Relaxed structures: Fm-3m YSb(100) on Fm-3m NdSb(100)

1 cell of YSb(100) on 1 of NdSb(100), with [01-1] along [011]; the film is strained by +3.1% and +3.1% in the plane and −0.7% along its normal. The learned potential PET-MAD placed the film on the substrate, for up to three pairs of terminations. DFT then relaxed up to 6 Å on each side of the interface, with the rest of the substrate held and the rest of the film rigid, and the same atoms of each slab alone.

The interface (4 Nd, 8 Sb and 4 Y atoms), relaxed in r2SCAN+rVV10:
16
Lattice="4.5158 0 0 0 4.5158 0 0 0 35.84" pbc="T T F"
Sb 4.513 0.017 6.771
Nd 2.258 2.276 6.926
Nd 0 0.011 10.085
Sb 2.254 2.27 10.102
Sb 0.003 0.006 13.288
Nd 2.261 2.264 13.309
Nd 0.007 0.002 16.495
Sb 2.265 2.26 16.524
Y 2.268 2.257 19.65
Sb 0.01 4.515 19.657
Sb 2.271 2.255 22.744
Y 0.013 4.513 22.721
Y 2.274 2.256 25.846
Sb 0.011 4.513 25.777
Y 0.008 4.513 28.746
Sb 2.267 2.254 28.967

The slab of Fm-3m NdSb(100) alone (4 Nd and 4 Sb atoms), relaxed in r2SCAN+rVV10:
8
Lattice="4.5158 0 0 0 4.5158 0 0 0 23.04" pbc="T T F"
Sb 4.513 0.017 6.563
Nd 2.258 2.276 6.718
Nd 0 0.011 9.878
Sb 2.254 2.27 9.894
Sb 0 0.007 13.054
Nd 2.258 2.265 13.1
Nd 0.002 0.004 16.163
Sb 2.259 2.262 16.34

The strained slab of Fm-3m YSb(100) alone (4 Sb and 4 Y atoms), relaxed in r2SCAN+rVV10:
8
Lattice="4.5158 0 0 0 4.5158 0 0 0 22.4" pbc="T T F"
Sb 0.018 4.5 6.495
Y 2.276 2.243 6.718
Y 0.021 4.5 9.62
Sb 2.278 2.242 9.705
Sb 0.023 4.499 12.703
Y 2.286 2.242 12.772
Y 0.02 4.499 15.672
Sb 2.279 2.24 15.893
